Relaxed structures from a DFT study of these cases:
- HfCl4 adsorbed on a full inhibitor layer of 3-hexyne (bound by hexyne + H* → C6H11*; 2.7 per nm²) on amorphous TiO2 with 4.1 OH per nm²
- the reaction O-H* + HfCl4 → O-HfCl3* + HCl at a full inhibitor layer of 3-hexyne (bound by hexyne + H* → C6H11*; 2.7 per nm²) on amorphous TiO2 with 4.1 OH per nm²
- the reaction HfCl4 → HfCl4* (between the inhibitors) at a full inhibitor layer of 3-hexyne (bound by hexyne + H* → C6H11*; 2.7 per nm²) on amorphous TiO2 with 4.1 OH per nm²
- the reaction O-[C6H11]* + HfCl4 → O-HfCl3* + [C6H11]Cl at a full inhibitor layer of 3-hexyne (bound by hexyne + H* → C6H11*; 2.7 per nm²) on amorphous TiO2 with 4.1 OH per nm²
- HfCl4 adsorbed on a full inhibitor layer of 3-hexyne (bound by hexyne + H* → C6H11*; 2.7 per nm²), less one molecule per cell, on amorphous TiO2 with 4.1 OH per nm²
- the reaction O-H* + HfCl4 → O-HfCl3* + HCl at a full inhibitor layer of 3-hexyne (bound by hexyne + H* → C6H11*; 2.7 per nm²), less one molecule per cell, on amorphous TiO2 with 4.1 OH per nm²
- the reaction O-[C6H11]* + HfCl4 → O-HfCl3* + [C6H11]Cl at a full inhibitor layer of 3-hexyne (bound by hexyne + H* → C6H11*; 2.7 per nm²), less one molecule per cell, on amorphous TiO2 with 4.1 OH per nm²

They can include metastable forms and reference structures, such as a clean host or a free molecule. Learned potentials proposed many of the starting structures, and made any amorphous part.

A slab (C24Cl4H46HfO75Ti36), relaxed in r2SCAN+rVV10 with the first 47 atoms held:
186
Lattice="13 0 0 -6.5 11.2583 0 0 0 30" pbc="T T F"
O 7.145 3.862 6
O -3.152 5.491 6.403
O 4.19 3.112 6.476
O 3.922 0.177 6.751
Ti 8.773 4.061 6.781
O -2.293 8.465 6.923
O 9.6 2.466 7.042
Ti 5.65 3.967 7.07
Ti -2.344 6.75 7.475
Ti 3.905 1.723 7.724
O 5.365 5.664 7.66
Ti -2.189 10.043 7.885
O -0.652 6.258 7.987
Ti 9.406 1.253 8.396
O 8.118 4.448 8.43
O 4.618 8.38 8.356
O 4.009 11.092 8.418
O 5.609 2.754 8.466
O 7.615 0.843 8.588
O 2.293 1.978 8.579
O -0.467 9.516 8.633
O -3.709 9.711 8.83
Ti 5.281 6.845 9.042
O 4.681 0.531 9.054
O -3.212 6.684 9.059
O 7.301 7.459 9.077
O 1.489 4.777 9.332
O 6.505 10.214 9.357
Ti 4.756 9.804 9.48
Ti 6.247 1.338 9.596
Ti 8.244 5.801 9.605
Ti 0.101 5.889 9.558
Ti -5.105 9.102 9.731
O 9.809 2.031 9.945
O 3.756 6.204 9.909
Ti 1.299 1.832 10.098
Ti 0.307 9.35 10.187
O 2.165 9.78 10.227
O -0.526 1.768 10.281
O 6.402 5.481 10.282
O 0.693 7.411 10.531
Ti 2.87 4.807 10.566
O -1.097 5.112 10.661
O 4.293 3.589 10.766
O 5.373 8.192 10.752
O -0.17 11.157 10.923
O 1.778 0.325 10.963
O 6.777 2.574 11.074
Ti 10.992 1.422 11.202
O 8.898 5.033 11.153
O 1.808 3.088 11.331
O -1.389 8.987 11.267
O 4.378 10.728 11.26
Ti 5.797 4.269 11.45
O -4.386 8.787 11.433
Ti -2.457 4.949 11.834
Ti 2.676 10.144 11.95
O 10.689 3.051 12.146
O 1.963 5.529 12.098
O 8.77 0.723 12.165
Ti 1.527 7.303 12.27
Ti -2.84 8.576 12.334
O 4.681 5.62 12.359
Ti 5.081 7.546 12.384
O 3.127 8.16 12.361
O 0.934 9.347 12.419
O -2.471 6.762 12.521
Ti -0.738 10.396 12.619
Ti 2.147 0.054 12.733
Ti 7.448 1.846 12.681
O -2.683 10.588 12.786
O 6.798 7.014 12.973
O 11.931 1.19 13.111
Ti 1.839 3.377 13.2
O 6.281 3.887 13.316
O 6.259 0.72 13.457
O 5.454 9.006 13.521
O 2.125 1.624 13.57
O -5.564 10.337 13.67
O -2.247 4.756 13.786
O 0.473 6.87 13.82
Ti -1.481 3 13.874
O 0.227 3.705 13.911
O -1.119 9.047 13.942
O 8.324 2.619 14.136
H 0.412 5.929 14.059
O -3.792 8.183 14.057
Ti 7.291 8.352 14.055
O 3.519 10.597 14.097
Ti 5.471 10.856 14.058
O 3.203 4.007 14.211
Ti 4.707 4.974 14.182
Ti -3.001 6.427 14.405
O 4.259 6.684 14.663
H 7.143 0.416 14.893
O 8.461 5.625 14.928
Ti 7.404 4.177 15.022
Ti -0.217 8.199 15.245
H 4.026 1.565 15.31
O 10.7 2.418 15.346
O 1.343 9.069 15.329
H -2.137 10.486 15.386
O 7.85 0.413 15.569
O -1.767 6.846 15.63
O 5.82 4.743 15.653
O 6.703 7.945 15.701
Ti 2.758 10.15 15.693
O 5.918 11.237 15.732
H 1.252 2.36 15.822
Ti 9.001 1.925 15.857
H 5.59 1.43 16.131
C 4.525 1.205 16.212
Ti 4.98 7.488 16.162
O 3.988 8.989 16.331
C -2.212 10.958 16.366
O 8.068 3.252 16.526
H -3.248 10.771 16.679
C 0.041 0.253 16.917
C 1.073 2.539 16.881
Cl 0.788 6.508 16.883
O -1.046 8.892 16.883
O 9.711 0.377 17.01
H 4.138 1.786 17.046
H -1.028 2.073 17.04
H 0.858 3.6 17.021
H 7.277 9.561 17.141
C -1.279 10.22 17.284
C -0.082 1.671 17.384
H 1.998 2.301 17.407
C -5.756 10.563 17.555
O 4.86 6.651 17.724
Hf -1.605 6.96 17.768
Cl -2.037 4.637 17.93
H 7.257 5.33 17.984
Cl -3.831 7.685 18.009
H 2.102 9.16 18.184
C 9.799 0.399 18.399
H 4.578 9.981 18.426
C -0.678 10.637 18.399
H -0.118 1.687 18.475
H 9.21 2.41 18.506
H 2.699 5.719 18.552
H 6.396 1.422 18.664
H -3.994 10.38 18.713
C -4.997 10.806 18.822
H 4.685 1.124 18.894
H 6.601 3.948 18.86
C 4.721 5.99 18.905
H -0.032 9.919 18.891
H 1.635 0.617 19.001
C 7.008 4.955 18.975
C 3.744 10.369 19.013
C 5.675 0.705 19.079
C 9.5 1.521 19.062
C 2.639 9.316 19.125
C 3.51 5.533 19.251
H 3.054 8.347 19.407
H 7.939 4.896 19.543
H 1.583 3.602 19.576
H 3.152 2.797 19.663
C 6.003 5.875 19.666
H 6.439 6.876 19.759
Cl -0.727 7.381 19.92
H 7.163 9.096 19.865
H 1.901 9.608 19.873
C -5.655 10.158 20.043
H 4.135 10.581 20.008
C 2.468 3.459 20.2
H 6.388 10.632 20.265
C 9.588 1.694 20.548
H 11.065 3.292 20.501
C 3.141 4.802 20.499
C 5.899 0.585 20.584
H 11.751 1.686 20.737
H 5.793 5.524 20.676
H 6.903 0.209 20.797
H 8.756 2.329 20.87
H -5.014 10.247 20.921
C 10.908 2.332 20.994
H -1.317 11.151 21.032
H 9.451 0.736 21.056
H 5.793 1.554 21.074
H 2.159 2.959 21.12
H 4.013 4.644 21.137
H 2.439 5.417 21.074
H 10.919 2.492 22.073

A slab (C24H46O75Ti36), relaxed in r2SCAN+rVV10 with the first 47 atoms held:
181
Lattice="13 0 0 -6.5 11.2583 0 0 0 30" pbc="T T F"
O 7.145 3.862 6
O -3.152 5.491 6.403
O 4.19 3.112 6.476
O 3.922 0.177 6.751
Ti 8.773 4.061 6.781
O -2.293 8.465 6.923
O 9.6 2.466 7.042
Ti 5.65 3.967 7.07
Ti -2.344 6.75 7.475
Ti 3.905 1.723 7.724
O 5.365 5.664 7.66
Ti -2.189 10.043 7.885
O -0.652 6.258 7.987
Ti 9.406 1.253 8.396
O 8.118 4.448 8.43
O 4.618 8.38 8.356
O 4.009 11.092 8.418
O 5.609 2.754 8.466
O 7.615 0.843 8.588
O 2.293 1.978 8.579
O -0.467 9.516 8.633
O -3.709 9.711 8.83
Ti 5.281 6.845 9.042
O 4.681 0.531 9.054
O -3.212 6.684 9.059
O 7.301 7.459 9.077
O 1.489 4.777 9.332
O 6.505 10.214 9.357
Ti 4.756 9.804 9.48
Ti 6.247 1.338 9.596
Ti 8.244 5.801 9.605
Ti 0.101 5.889 9.558
Ti -5.105 9.102 9.731
O 9.809 2.031 9.945
O 3.756 6.204 9.909
Ti 1.299 1.832 10.098
Ti 0.307 9.35 10.187
O 2.165 9.78 10.227
O -0.526 1.768 10.281
O 6.402 5.481 10.282
O 0.693 7.411 10.531
Ti 2.87 4.807 10.566
O -1.097 5.112 10.661
O 4.293 3.589 10.766
O 5.373 8.192 10.752
O -0.17 11.157 10.923
O 1.778 0.325 10.963
O 6.785 2.584 11.064
Ti 10.989 1.413 11.198
O 8.911 5.047 11.159
O 1.804 3.081 11.344
O -1.386 8.986 11.265
O 4.383 10.722 11.261
Ti 5.798 4.268 11.447
O -4.385 8.746 11.43
Ti -2.445 4.946 11.842
Ti 2.672 10.131 11.966
O 1.943 5.522 12.096
O 8.776 0.724 12.162
O 10.699 3.046 12.152
Ti 1.51 7.3 12.299
Ti -2.834 8.565 12.331
O 4.661 5.605 12.35
Ti 5.066 7.524 12.368
O 3.124 8.143 12.351
O 0.936 9.367 12.435
O -2.416 6.758 12.537
Ti -0.756 10.417 12.601
Ti 2.135 0.063 12.736
Ti 7.459 1.85 12.661
O -2.707 10.593 12.739
O 6.798 6.968 12.954
O 11.895 1.16 13.112
Ti 1.845 3.374 13.214
O 6.285 3.903 13.322
O 6.232 0.755 13.428
O 5.47 8.961 13.508
O 2.164 1.629 13.591
O -5.575 10.317 13.644
O -2.194 4.743 13.795
Ti -1.488 2.965 13.887
O 0.518 6.939 13.876
O -1.15 9.127 13.932
O 0.235 3.619 13.97
H 0.278 6.008 14.011
Ti 7.319 8.314 14.006
O 3.49 10.491 14.047
Ti 5.428 10.804 14.024
O 8.342 2.637 14.105
O -3.769 8.157 14.061
O 3.207 4.029 14.225
Ti 4.724 4.981 14.172
Ti -2.896 6.427 14.439
O 4.25 6.7 14.63
H 7.148 0.374 14.764
Ti 7.439 4.201 15.022
O 8.565 5.587 15.002
H 4.344 2.096 15.293
Ti -0.42 8.309 15.342
H -1.94 11.038 15.3
O 7.867 0.333 15.428
O 10.688 2.4 15.382
O 1.397 8.84 15.536
O 5.866 4.841 15.641
O -1.611 6.852 15.582
O 6.751 7.881 15.66
Ti 2.703 10.025 15.675
O 5.915 11.228 15.682
Ti 8.975 1.868 15.801
H 1.535 2.287 15.949
Ti 5.012 7.48 16.109
C 4.774 1.7 16.215
H 5.85 1.878 16.208
C 4.467 0.209 16.299
O 4.086 9.011 16.309
O 8.047 3.192 16.506
H 3.412 0.055 16.56
O -1.015 9.356 16.682
C 0.115 0.173 16.831
H 7.336 9.474 16.881
O 9.587 0.318 17.003
H -0.836 2.061 16.97
H 4.357 2.285 17.034
C 1.308 2.368 17.012
C -1.176 10.604 17.193
H 1.188 3.426 17.256
C 0.051 1.574 17.366
C -5.667 10.437 17.377
H 2.172 1.985 17.557
O 4.834 6.659 17.693
H 2.979 4.99 17.886
H 7.429 5.958 18.064
C 9.942 0.467 18.329
H 4.726 10.048 18.304
H 9.29 2.454 18.353
H 2.319 9.19 18.391
H -3.815 10.483 18.433
C -0.588 10.873 18.369
H -0.07 1.534 18.452
H 5.384 1.678 18.648
H 7.167 4.308 18.617
C -4.891 10.522 18.65
C 3.714 4.873 18.68
C 4.753 5.719 18.661
H -0.035 10.045 18.808
C 9.736 1.645 18.932
C 7.219 5.347 18.945
C 3.982 10.488 18.97
H 7.962 8.401 19.082
H 1.436 0.216 19.159
C 5.897 0.873 19.17
H 3.446 2.825 19.193
H 6.933 1.21 19.312
C 2.895 9.456 19.281
H 1.28 4.03 19.632
H 8.057 5.453 19.637
C 5.91 5.775 19.61
C -5.226 9.354 19.581
C 3.44 3.806 19.686
H 3.338 8.533 19.658
H 10.572 4.07 19.889
H 6.721 9.375 19.872
H 4.498 10.763 19.891
H -1.043 2.989 20.01
H 6.001 6.807 19.968
H 2.195 9.842 20.026
C 10.044 2.013 20.347
H 4.206 0.389 20.448
C 10.98 3.219 20.439
H 4.231 3.765 20.437
C 2.083 3.987 20.371
C 5.259 0.66 20.547
H 5.708 5.149 20.48
H -4.618 9.386 20.487
H 10.469 1.167 20.892
H 9.105 2.261 20.859
H 2.055 4.917 20.942
H 1.87 3.159 21.051
H -0.741 11.111 21.087
H 5.324 1.563 21.157
H -1.871 3.527 21.476

A slab (C24Cl4H46HfO75Ti36), relaxed in r2SCAN+rVV10 with the first 47 atoms held:
186
Lattice="13 0 0 -6.5 11.2583 0 0 0 30" pbc="T T F"
O 7.145 3.862 6
O -3.152 5.491 6.403
O 4.19 3.112 6.476
O 3.922 0.177 6.751
Ti 8.773 4.061 6.781
O -2.293 8.465 6.923
O 9.6 2.466 7.042
Ti 5.65 3.967 7.07
Ti -2.344 6.75 7.475
Ti 3.905 1.723 7.724
O 5.365 5.664 7.66
Ti -2.189 10.043 7.885
O -0.652 6.258 7.987
Ti 9.406 1.253 8.396
O 8.118 4.448 8.43
O 4.618 8.38 8.356
O 4.009 11.092 8.418
O 5.609 2.754 8.466
O 7.615 0.843 8.588
O 2.293 1.978 8.579
O -0.467 9.516 8.633
O -3.709 9.711 8.83
Ti 5.281 6.845 9.042
O 4.681 0.531 9.054
O -3.212 6.684 9.059
O 7.301 7.459 9.077
O 1.489 4.777 9.332
O 6.505 10.214 9.357
Ti 4.756 9.804 9.48
Ti 6.247 1.338 9.596
Ti 8.244 5.801 9.605
Ti 0.101 5.889 9.558
Ti -5.105 9.102 9.731
O 9.809 2.031 9.945
O 3.756 6.204 9.909
Ti 1.299 1.832 10.098
Ti 0.307 9.35 10.187
O 2.165 9.78 10.227
O -0.526 1.768 10.281
O 6.402 5.481 10.282
O 0.693 7.411 10.531
Ti 2.87 4.807 10.566
O -1.097 5.112 10.661
O 4.293 3.589 10.766
O 5.373 8.192 10.752
O -0.17 11.157 10.923
O 1.778 0.325 10.963
O 6.781 2.579 11.073
Ti 10.993 1.411 11.197
O 8.91 5.027 11.15
O 1.794 3.082 11.333
O -1.392 8.985 11.271
O 4.382 10.728 11.257
O -4.388 8.759 11.432
Ti 5.794 4.273 11.45
Ti -2.446 4.936 11.832
Ti 2.676 10.107 11.954
O 1.99 5.472 12.111
O 8.783 0.718 12.174
O 10.712 3.044 12.152
Ti 1.506 7.268 12.313
Ti -2.841 8.586 12.328
O 4.69 5.634 12.372
Ti 5.066 7.562 12.387
O 3.132 8.18 12.402
O 0.93 9.404 12.413
O -2.468 6.757 12.524
Ti -0.743 10.439 12.597
Ti 2.156 0.106 12.743
Ti 7.475 1.843 12.665
O -2.689 10.598 12.766
O 6.801 7.021 12.983
O 11.956 1.182 13.11
Ti 1.848 3.448 13.201
O 6.289 3.911 13.324
O 6.253 0.75 13.453
O 5.479 9.021 13.522
O 2.178 1.682 13.559
O -5.537 10.354 13.671
O -2.225 4.743 13.793
O 0.51 6.985 13.75
Ti -1.46 2.977 13.881
O 0.257 3.657 14.014
Ti 7.316 8.362 14.038
O -1.13 9.111 13.954
O 8.346 2.633 14.117
O -3.762 8.171 14.072
O 3.539 10.602 14.132
Ti 5.486 10.856 14.066
Ti 4.724 4.997 14.192
O 3.204 4.052 14.255
Ti -2.958 6.411 14.386
O 4.293 6.709 14.691
H 7.144 0.421 14.867
O 8.509 5.634 14.936
Ti 7.424 4.192 15.002
Ti -0.156 8.135 15.055
O 10.721 2.375 15.344
O 1.383 9.011 15.434
O 7.849 0.406 15.545
H -1.456 10.673 15.506
H 0.709 5.181 15.613
O -1.657 6.822 15.615
O 5.855 4.764 15.66
O 6.747 7.963 15.702
Ti 2.764 10.136 15.717
O 5.964 11.234 15.739
H 4.079 1.544 15.841
Ti 9.001 1.917 15.827
H 0.927 2.75 16.069
Ti 5.029 7.517 16.176
O 4.036 9.012 16.364
O 8.072 3.247 16.502
Cl 1.118 5.998 16.542
H -2.859 10.406 16.469
C -1.852 10.847 16.508
C 4.557 1.095 16.716
H 5.544 1.547 16.834
C 0.136 0.218 16.897
O -0.872 8.711 16.943
H -5.374 9.625 16.926
O 9.675 0.382 17.031
C 0.908 2.598 17.148
H 11.879 1.893 17.235
H 1.912 2.299 17.449
C -1.017 10.021 17.441
C -5.503 10.584 17.413
C -0.133 1.55 17.528
H 3.955 1.365 17.582
H 0.672 3.545 17.63
Cl -2.07 4.589 17.672
O 4.892 6.664 17.74
Hf -1.644 6.926 17.7
H 7.264 5.157 17.998
Cl -3.76 7.647 18.291
C 9.809 0.439 18.411
H 2.383 9.077 18.38
H 4.743 10.147 18.381
H 8.978 2.362 18.517
H -0.151 1.426 18.614
C -0.442 10.314 18.608
H -3.751 10.376 18.594
H 2.782 5.665 18.677
C -4.737 10.838 18.679
H 1.935 0.649 18.821
C 4.811 6.021 18.93
C 7.065 4.92 19.042
C 3.931 10.485 19.028
H 6.837 0.975 19.127
C 9.398 1.526 19.074
H 6.625 3.92 19.075
H 0.134 9.513 19.06
H 5.089 0.887 19.183
C 3.634 5.521 19.334
C 2.948 9.339 19.278
C 5.995 0.326 19.403
H 8.023 4.902 19.567
Cl -0.261 6.894 19.622
H 6.583 6.939 19.617
H 3.475 8.437 19.594
H 3.456 2.788 19.7
C 6.119 5.949 19.659
H 1.828 3.466 19.783
H 7.32 9.226 19.801
C -5.43 10.281 19.927
H 4.386 10.777 19.975
H 2.227 9.608 20.051
H 6.644 10.821 20.129
C 2.776 3.381 20.318
H 10.569 3.62 20.444
C 9.498 1.729 20.554
C 3.368 4.766 20.594
H 11.611 2.22 20.652
H 5.941 5.726 20.711
H -4.782 10.374 20.801
C 6.061 0.042 20.902
H 8.558 2.168 20.907
C 10.653 2.655 20.946
H 9.597 0.771 21.07
H 2.592 2.838 21.247
H 4.277 4.661 21.188
H 2.653 5.331 21.206
H -1.262 10.654 21.215
H 0.495 10.797 21.165
H 6.006 0.967 21.478
H 10.67 2.827 22.024

A slab (C24Cl3H45HfO75Ti36), relaxed in r2SCAN+rVV10 with the first 47 atoms held:
184
Lattice="13 0 0 -6.5 11.2583 0 0 0 30" pbc="T T F"
O 7.145 3.862 6
O -3.152 5.491 6.403
O 4.19 3.112 6.476
O 3.922 0.177 6.751
Ti 8.773 4.061 6.781
O -2.293 8.465 6.923
O 9.6 2.466 7.042
Ti 5.65 3.967 7.07
Ti -2.344 6.75 7.475
Ti 3.905 1.723 7.724
O 5.365 5.664 7.66
Ti -2.189 10.043 7.885
O -0.652 6.258 7.987
Ti 9.406 1.253 8.396
O 8.118 4.448 8.43
O 4.618 8.38 8.356
O 4.009 11.092 8.418
O 5.609 2.754 8.466
O 7.615 0.843 8.588
O 2.293 1.978 8.579
O -0.467 9.516 8.633
O -3.709 9.711 8.83
Ti 5.281 6.845 9.042
O 4.681 0.531 9.054
O -3.212 6.684 9.059
O 7.301 7.459 9.077
O 1.489 4.777 9.332
O 6.505 10.214 9.357
Ti 4.756 9.804 9.48
Ti 6.247 1.338 9.596
Ti 8.244 5.801 9.605
Ti 0.101 5.889 9.558
Ti -5.105 9.102 9.731
O 9.809 2.031 9.945
O 3.756 6.204 9.909
Ti 1.299 1.832 10.098
Ti 0.307 9.35 10.187
O 2.165 9.78 10.227
O -0.526 1.768 10.281
O 6.402 5.481 10.282
O 0.693 7.411 10.531
Ti 2.87 4.807 10.566
O -1.097 5.112 10.661
O 4.293 3.589 10.766
O 5.373 8.192 10.752
O -0.17 11.157 10.923
O 1.778 0.325 10.963
O 6.784 2.581 11.07
Ti 10.991 1.404 11.194
O 8.912 5.041 11.155
O 1.805 3.085 11.323
O -1.39 8.983 11.275
O 4.378 10.721 11.252
Ti 5.793 4.273 11.45
O -4.387 8.75 11.436
Ti -2.444 4.936 11.833
Ti 2.674 10.105 11.957
O 10.691 3.041 12.143
O 1.979 5.474 12.112
O 8.783 0.716 12.176
Ti 1.503 7.267 12.334
Ti -2.84 8.584 12.329
O 4.687 5.636 12.364
Ti 5.071 7.56 12.389
O 3.127 8.171 12.398
O 0.928 9.407 12.422
O -2.444 6.755 12.539
Ti -0.749 10.453 12.588
Ti 2.154 0.109 12.744
Ti 7.48 1.85 12.661
O -2.692 10.592 12.763
O 6.809 7.022 12.981
O 11.906 1.158 13.104
Ti 1.841 3.46 13.187
O 6.289 3.918 13.323
O 6.246 0.764 13.443
O 2.192 1.688 13.541
O 5.484 9.014 13.53
O -5.539 10.359 13.678
O -2.232 4.738 13.794
O 0.565 7.008 13.825
Ti -1.49 2.955 13.869
O 0.217 3.594 13.912
Ti 7.335 8.366 14.03
O -1.12 9.142 13.964
O 8.342 2.642 14.114
O -3.738 8.161 14.082
O 3.518 10.564 14.131
Ti 5.464 10.846 14.076
O 3.211 4.053 14.245
Ti 4.721 4.999 14.184
Ti -2.926 6.397 14.398
O 4.301 6.723 14.67
H 7.15 0.411 14.831
O 8.537 5.64 14.95
Ti 7.426 4.203 15.003
Ti -0.176 8.166 15.072
O 10.687 2.379 15.354
O 7.851 0.387 15.512
H -1.432 10.84 15.496
O 1.373 8.96 15.582
O 12.451 0.034 15.73
O 5.864 4.793 15.652
O -1.591 6.801 15.652
O 6.786 7.973 15.699
Ti 2.76 10.113 15.738
Ti 8.979 1.907 15.83
H 1.238 2.534 15.797
H 4.078 1.726 15.965
Ti 5.056 7.526 16.145
O 4.08 9.033 16.352
O 8.033 3.233 16.499
H -2.842 10.609 16.461
C -1.816 11.004 16.505
C 4.645 1.243 16.765
H 5.646 1.681 16.778
C 0.143 0.332 16.865
C 1.085 2.669 16.864
O -1.039 8.797 16.9
O 9.649 0.363 17.033
H 0.827 3.715 17.045
H -0.992 2.11 17.051
H -5.521 9.672 17.052
C -0.021 1.739 17.366
H 2.036 2.46 17.352
C -1.045 10.101 17.42
C -5.573 10.677 17.459
H 4.153 1.488 17.707
Cl -2.35 4.706 17.71
O 4.924 6.671 17.7
Hf -1.679 6.982 17.699
H 7.394 5.486 17.997
H 2.34 9.131 18.349
C 9.884 0.448 18.398
H 4.749 10.094 18.381
H -0.033 1.727 18.458
H 9.158 2.41 18.492
H 2.833 5.54 18.459
C -0.449 10.304 18.598
H -3.793 10.502 18.597
C -4.773 10.979 18.689
H 1.913 0.792 18.777
H 5.909 1.18 18.855
H 6.807 4.081 18.881
C 4.809 5.996 18.869
Cl -3.506 7.84 18.855
C 9.574 1.574 19.049
C 7.152 5.112 18.992
Cl 0.274 6.67 18.955
H 0.009 9.424 19.043
C 3.947 10.468 19.019
C 3.635 5.433 19.185
C 2.906 9.371 19.252
C 6.147 0.287 19.426
H 3.422 2.686 19.627
H 1.803 3.391 19.558
H 8.074 5.113 19.576
H 3.384 8.445 19.576
H 7.188 0.402 19.745
C 6.081 5.976 19.658
H 6.447 7.005 19.745
H 7.279 9.431 19.892
H 2.187 9.675 20.016
C -5.442 10.483 19.974
H 4.404 10.739 19.971
C 2.707 3.311 20.166
H -6.351 11.053 20.176
H -1.844 3.463 20.299
H 4.2 0.161 20.383
C 3.298 4.696 20.439
C 9.761 1.809 20.517
H -1.07 1.909 20.594
C 5.253 0.21 20.667
H 5.88 5.62 20.668
H -4.772 10.591 20.83
H 8.921 2.414 20.873
C 11.07 2.53 20.856
H 2.559 5.278 21.005
H 9.709 0.866 21.068
H 2.445 2.804 21.097
H 4.174 4.6 21.084
H 5.396 1.085 21.305
H -1.021 10.578 21.258
H 11.128 2.756 21.922

A slab (C24Cl4H46HfO75Ti36), relaxed in r2SCAN+rVV10 with the first 47 atoms held:
186
Lattice="13 0 0 -6.5 11.2583 0 0 0 30" pbc="T T F"
O 7.145 3.862 6
O -3.152 5.491 6.403
O 4.19 3.112 6.476
O 3.922 0.177 6.751
Ti 8.773 4.061 6.781
O -2.293 8.465 6.923
O 9.6 2.466 7.042
Ti 5.65 3.967 7.07
Ti -2.344 6.75 7.475
Ti 3.905 1.723 7.724
O 5.365 5.664 7.66
Ti -2.189 10.043 7.885
O -0.652 6.258 7.987
Ti 9.406 1.253 8.396
O 8.118 4.448 8.43
O 4.618 8.38 8.356
O 4.009 11.092 8.418
O 5.609 2.754 8.466
O 7.615 0.843 8.588
O 2.293 1.978 8.579
O -0.467 9.516 8.633
O -3.709 9.711 8.83
Ti 5.281 6.845 9.042
O 4.681 0.531 9.054
O -3.212 6.684 9.059
O 7.301 7.459 9.077
O 1.489 4.777 9.332
O 6.505 10.214 9.357
Ti 4.756 9.804 9.48
Ti 6.247 1.338 9.596
Ti 8.244 5.801 9.605
Ti 0.101 5.889 9.558
Ti -5.105 9.102 9.731
O 9.809 2.031 9.945
O 3.756 6.204 9.909
Ti 1.299 1.832 10.098
Ti 0.307 9.35 10.187
O 2.165 9.78 10.227
O -0.526 1.768 10.281
O 6.402 5.481 10.282
O 0.693 7.411 10.531
Ti 2.87 4.807 10.566
O -1.097 5.112 10.661
O 4.293 3.589 10.766
O 5.373 8.192 10.752
O -0.17 11.157 10.923
O 1.778 0.325 10.963
O 6.783 2.578 11.078
Ti 10.993 1.411 11.196
O 8.908 5.037 11.155
O 1.802 3.081 11.33
O -1.393 8.987 11.264
O 4.378 10.726 11.255
O -4.388 8.757 11.433
Ti 5.793 4.272 11.45
Ti -2.446 4.938 11.832
Ti 2.676 10.106 11.952
O 10.697 3.045 12.148
O 1.98 5.478 12.108
O 8.784 0.718 12.18
Ti 1.503 7.268 12.329
Ti -2.838 8.587 12.325
O 4.679 5.633 12.362
Ti 5.066 7.56 12.385
O 3.126 8.175 12.392
O 0.926 9.396 12.415
O -2.45 6.761 12.525
Ti -0.743 10.443 12.593
Ti 2.161 0.107 12.742
Ti 7.484 1.849 12.67
O -2.686 10.6 12.761
O 6.796 7.012 12.982
O 11.944 1.179 13.098
Ti 1.852 3.439 13.198
O 6.273 3.915 13.329
O 6.262 0.749 13.454
O 5.484 9.022 13.507
O 2.206 1.68 13.562
O -5.532 10.355 13.671
O -2.217 4.749 13.789
O 0.587 6.977 13.835
Ti -1.468 2.976 13.872
O -1.142 9.098 13.937
O 0.25 3.619 13.964
Ti 7.318 8.357 14.031
O 8.343 2.656 14.119
O -3.758 8.169 14.068
O 3.546 10.597 14.128
Ti 5.488 10.857 14.056
Ti 4.716 5.005 14.182
O 3.188 4.077 14.272
Ti -2.937 6.417 14.388
O 4.276 6.729 14.658
H 7.165 0.442 14.857
O 8.527 5.644 14.934
Ti 7.421 4.218 15.003
Ti -0.16 8.176 15.071
O 10.713 2.384 15.343
O 1.364 9.076 15.429
O 7.864 0.436 15.54
H 1.086 5.763 15.453
H -1.288 10.79 15.515
O 5.857 4.822 15.649
O -1.629 6.831 15.616
O 12.459 0.002 15.723
O 6.739 7.963 15.691
Ti 2.778 10.156 15.723
Ti 8.997 1.945 15.84
H 3.955 1.553 16.001
H 1.024 2.77 16.062
Ti 5.019 7.503 16.154
O 4.025 9.003 16.366
H -2.725 10.409 16.393
O 8.053 3.275 16.505
C -1.742 10.892 16.503
Cl 1.203 6.142 16.696
C 4.573 1.114 16.789
H 5.524 1.65 16.806
C 0.141 0.248 16.875
H -5.42 9.63 16.922
O 9.682 0.401 17.033
O -0.864 8.728 16.957
C 0.965 2.622 17.14
H -1.079 1.955 17.18
C -0.948 10.044 17.45
C -5.525 10.597 17.401
C -0.105 1.592 17.495
H 1.953 2.312 17.482
H 0.721 3.578 17.601
H 4.067 1.286 17.739
Cl -2.08 4.596 17.665
O 4.899 6.619 17.702
Hf -1.626 6.925 17.698
H 3.19 4.768 17.94
H 7.56 5.215 18.204
Cl -3.733 7.682 18.271
C 9.847 0.466 18.41
H 2.372 9.119 18.393
H 4.752 10.147 18.375
H 9.048 2.401 18.516
H -3.754 10.402 18.549
H -0.152 1.47 18.58
C -0.387 10.299 18.634
C 3.935 4.757 18.73
C 4.891 5.695 18.693
C -4.75 10.837 18.661
H 1.897 0.648 18.831
H 5.973 1.188 18.838
C 3.951 10.502 19.026
C 9.471 1.566 19.07
H 0.084 9.447 19.11
H 6.943 3.894 19.189
C 7.229 4.949 19.208
H 3.806 2.716 19.292
C 2.947 9.376 19.285
C 6.131 0.299 19.445
C 6.047 5.818 19.644
Cl -0.279 6.877 19.646
H 3.463 8.467 19.602
H 6.35 6.868 19.682
H 7.332 9.179 19.735
C 3.784 3.702 19.773
H 7.134 0.401 19.871
H 1.614 3.827 19.871
H 8.079 5.071 19.882
C -5.416 10.228 19.9
H 4.417 10.789 19.969
H 2.236 9.66 20.064
H 6.662 10.758 20.142
H 4.092 0.242 20.195
H 10.82 3.578 20.41
C 9.604 1.778 20.547
H 4.63 3.712 20.465
C 2.47 3.833 20.549
C 5.111 0.253 20.587
H 11.75 2.103 20.643
H 5.727 5.539 20.65
H -4.751 10.284 20.765
H 8.702 2.288 20.903
C 10.829 2.617 20.926
H 9.636 0.82 21.072
H 2.44 4.773 21.103
H 5.217 1.121 21.241
H -1.258 10.61 21.191
H 2.348 3.01 21.258
H 10.859 2.803 22.001
